Relaxed crystal structures

Sr2CrTcO6 (Cmc21), relaxed in r2SCAN+U:
{"group": "Cmc2_1", "cell": {"a": 5.545, "b": 9.662, "c": 9.304}, "sites": [["Sr", "4a", 0, 0.9829, 0], ["Sr", "4a", 0, 0.3268, 0.2641], ["Tc", "4a", 0, 0.3519, 0.6305], ["Cr", "4a", 0, 0.3154, 0.9021], ["O", "4a", 0, 0.1785, 0.74], ["O", "8b", 0.236, 0.4108, 0.7772], ["O", "4a", 0, 0.5329, 0.5384], ["O", "8b", 0.2498, 0.2854, 0.5031]]}

Sr2MnCrO6 (Cm), relaxed in r2SCAN+U:
{"group": "Cm", "cell": {"a": 9.522, "b": 5.424, "c": 9.098, "beta": 89.78}, "sites": [["Sr", "2a", 0.01, 0, 0.003], ["Sr", "2a", 0.9927, 0, 0.4919], ["Sr", "2a", 0.3393, 0, 0.2453], ["Sr", "2a", 0.665, 0, 0.7476], ["Mn", "2a", 0.3264, 0, 0.6103], ["Mn", "2a", 0.3424, 0, 0.8827], ["Cr", "2a", 0.6793, 0, 0.1105], ["Cr", "2a", 0.6642, 0, 0.3848], ["O", "2a", 0.1827, 0, 0.759], ["O", "2a", 0.8266, 0, 0.2589], ["O", "4b", 0.408, 0.2298, 0.7402], ["O", "4b", 0.5943, 0.2288, 0.2412], ["O", "2a", 0.4814, 0, 0.4848], ["O", "2a", 0.5145, 0, 0.9831], ["O", "4b", 0.2315, 0.2493, 0.5032], ["O", "4b", 0.766, 0.2506, 0.0034]]}

Sr2GaCrO5 (Ima2), relaxed in r2SCAN+U:
{"group": "Ima2", "cell": {"a": 15.033, "b": 5.739, "c": 5.526}, "sites": [["Sr", "8c", 0.1085, 0.0194, 0.497], ["Cr", "4a", 0, 0, 0.0029], ["Ga", "4b", 0.25, 0.9264, 0.9661], ["O", "8c", 0.9908, 0.253, 0.2508], ["O", "8c", 0.1399, 0.0547, 0.0188], ["O", "4b", 0.25, 0.854, 0.636]]}

Sr2CoCrO5 (Ima2), relaxed in r2SCAN+U:
{"group": "Ima2", "cell": {"a": 15.079, "b": 5.66, "c": 5.551}, "sites": [["Sr", "8c", 0.1096, 0.0108, 0.497], ["Cr", "4a", 0, 0, 0.001], ["Co", "4b", 0.25, 0.9408, 0.9715], ["O", "8c", 0.9918, 0.2525, 0.2492], ["O", "8c", 0.1363, 0.0457, 0.0114], ["O", "4b", 0.25, 0.8507, 0.6422]]}

Sr2CrRhO6 (Cmc21), relaxed in r2SCAN+U:
{"group": "Cmc2_1", "cell": {"a": 5.504, "b": 9.592, "c": 9.316}, "sites": [["Sr", "4a", 0, 0.9814, 0], ["Sr", "4a", 0, 0.33, 0.2535], ["Rh", "4a", 0, 0.3525, 0.6146], ["Cr", "4a", 0, 0.314, 0.8876], ["O", "4a", 0, 0.1794, 0.7245], ["O", "8b", 0.2335, 0.409, 0.7648], ["O", "4a", 0, 0.5416, 0.5247], ["O", "8b", 0.2535, 0.2897, 0.4807]]}

Sr2CoCrO5 (Ima2), relaxed in r2SCAN+U:
{"group": "Ima2", "cell": {"a": 15.959, "b": 5.709, "c": 5.477}, "sites": [["Sr", "8c", 0.1035, 0.0182, 0.497], ["Co", "4a", 0, 0, 0.0001], ["Cr", "4b", 0.25, 0.9269, 0.9568], ["O", "8c", 0.9933, 0.2513, 0.2486], ["O", "8c", 0.1537, 0.0587, 0.0184], ["O", "4b", 0.25, 0.855, 0.623]]}

Sr2CoCrO5 (Pmc21), relaxed in r2SCAN+U:
{"group": "Pmc2_1", "cell": {"a": 3.997, "b": 5.495, "c": 10.588}, "sites": [["Sr", "2a", 0, -0.0051, 0.367], ["Sr", "2a", 0, 0.4655, 0.6218], ["Cr", "2b", 0.5, -0.004, 0.1254], ["Co", "2b", 0.5, 0.5309, 0.8596], ["O", "2a", 0, 0.0126, 0.1156], ["O", "2a", 0, 0.4811, 0.8832], ["O", "2b", 0.5, 0.7913, 0.2515], ["O", "2b", 0.5, 0.6966, 0.6839], ["O", "2b", 0.5, 0.8265, -0.0228]]}
